Relaxed crystal structures

CsYbF3 (Pm-3m), relaxed in r2SCAN+rVV10:
{"group": "Pm-3m", "cell": {"a": 4.561}, "sites": [["Cs", "1a", 0, 0, 0], ["Yb", "1b", 0.5, 0.5, 0.5], ["F", "3c", 0, 0.5, 0.5]]}

CsHfO2F (Pmma), relaxed in r2SCAN+rVV10:
{"group": "Pmma", "cell": {"a": 6.11, "b": 4.085, "c": 6.205}, "sites": [["Cs", "2f", 0.25, 0.5, 0.7301], ["Hf", "2e", 0.25, 0, 0.2101], ["O", "2a", 0, 0, 0], ["O", "2f", 0.25, 0.5, 0.2529], ["F", "2c", 0, 0, 0.5]]}

CsLuHf2O6 (P-31m), relaxed in r2SCAN+rVV10:
{"group": "P-31m", "cell": {"a": 5.616, "c": 7.148}, "sites": [["Cs", "1b", 0, 0, 0.5], ["Lu", "1a", 0, 0, 0], ["Hf", "2c", "1/3", "2/3", 0], ["O", "6k", 0.3474, 0, 0.1437]]}

CsLuHf2O6 (Immm), relaxed in r2SCAN+rVV10:
{"group": "Immm", "cell": {"a": 4.014, "b": 17.631, "c": 9.769}, "sites": [["Cs", "4j", 0.5, 0, 0.2951], ["Lu", "4g", 0, 0.1771, 0], ["Hf", "8l", 0, 0.1886, 0.336], ["O", "4h", 0, 0.2764, 0.5], ["O", "8l", 0, 0.2781, 0.1716], ["O", "8l", 0, 0.1154, 0.1856], ["O", "4h", 0, 0.1201, 0.5]]}

KLuHf2O6 (C2/m), relaxed in r2SCAN+rVV10:
{"group": "C2/m", "cell": {"a": 18.116, "b": 3.992, "c": 9.771, "beta": 114.92}, "sites": [["K", "4i", 0.5074, 0, 0.7331], ["Lu", "4i", 0.1706, 0, 0.1865], ["Hf", "4i", 0.183, 0, 0.5337], ["Hf", "4i", 0.185, 0, 0.8629], ["O", "4i", 0.2791, 0, 0.7722], ["O", "4i", 0.2799, 0, 0.445], ["O", "4i", 0.2796, 0, 0.1023], ["O", "4i", 0.1045, 0, 0.3212], ["O", "4i", 0.105, 0, 0.9485], ["O", "4i", 0.1114, 0, 0.6433]]}

CsLuHf2O6 (P-1), relaxed in r2SCAN+rVV10:
{"group": "P-1", "cell": {"a": 5.157, "b": 7.645, "c": 9.243, "alpha": 107.26, "beta": 87.89, "gamma": 82.85}, "sites": [["Cs", "2i", 0.2969, 0.7754, 0.0036], ["Lu", "2i", 0.9338, 0.1153, 0.3634], ["Hf", "2i", 0.2647, 0.4534, 0.3706], ["Hf", "2i", 0.6045, 0.7877, 0.3751], ["O", "2i", 0.1385, 0.2435, 0.2279], ["O", "2i", 0.774, 0.8844, 0.2289], ["O", "2i", 0.4463, 0.5758, 0.2416], ["O", "2i", 0.0782, 0.3579, 0.5543], ["O", "2i", 0.7324, 0.021, 0.5537], ["O", "2i", 0.4177, 0.6821, 0.5573]]}

CsLuHf2O6 (Cmcm), relaxed in r2SCAN+rVV10:
{"group": "Cmcm", "cell": {"a": 4.016, "b": 17.737, "c": 9.716}, "sites": [["Cs", "4c", 0, 0.5082, 0.25], ["Lu", "4c", 0, 0.1859, 0.25], ["Hf", "8f", 0, 0.185, 0.5823], ["O", "4c", 0, 0.7289, 0.25], ["O", "8f", 0, 0.2802, 0.4253], ["O", "8f", 0, 0.1159, 0.426], ["O", "4c", 0, 0.8811, 0.25]]}

CsLuHf2O6 (P-1), relaxed in r2SCAN+rVV10:
{"group": "P-1", "cell": {"a": 5.166, "b": 7.644, "c": 9.144, "alpha": 104.64, "beta": 93.53, "gamma": 97.26}, "sites": [["Cs", "2i", 0.2119, 0.2863, 0.4975], ["Lu", "2i", 0.1094, 0.7094, 0.1387], ["Hf", "2i", 0.2284, 0.9578, 0.871], ["Hf", "2i", 0.4356, 0.3726, 0.1234], ["O", "2i", 0.0511, 0.0668, 0.7295], ["O", "2i", 0.095, 0.179, 0.055], ["O", "2i", 0.2514, 0.4823, 0.9463], ["O", "2i", 0.2993, 0.5632, 0.271], ["O", "2i", 0.3645, 0.7444, 0.741], ["O", "2i", 0.4347, 0.8558, 0.0563]]}
